Relaxed crystal structures

MoNiSi (Pnma), relaxed in r2SCAN:
{"group": "Pnma", "cell": {"a": 6.008, "b": 3.581, "c": 7.001}, "sites": [["Mo", "4c", 0.0214, 0.25, 0.17], ["Ni", "4c", 0.1512, 0.25, 0.5658], ["Si", "4c", 0.2779, 0.25, 0.8776]]}

MoCoAs (Pnma), relaxed in r2SCAN:
{"group": "Pnma", "cell": {"a": 6.032, "b": 3.821, "c": 6.912}, "sites": [["Mo", "4c", 0.0256, 0.25, 0.1683], ["Co", "4c", 0.147, 0.25, 0.5632], ["As", "4c", 0.2724, 0.25, 0.8779]]}

MoFeSi (Pnma), relaxed in r2SCAN:
{"group": "Pnma", "cell": {"a": 6.227, "b": 3.366, "c": 7.47}, "sites": [["Mo", "4c", 0.0377, 0.25, 0.1671], ["Fe", "4c", 0.1352, 0.25, 0.5597], ["Si", "4c", 0.2593, 0.25, 0.8646]]}
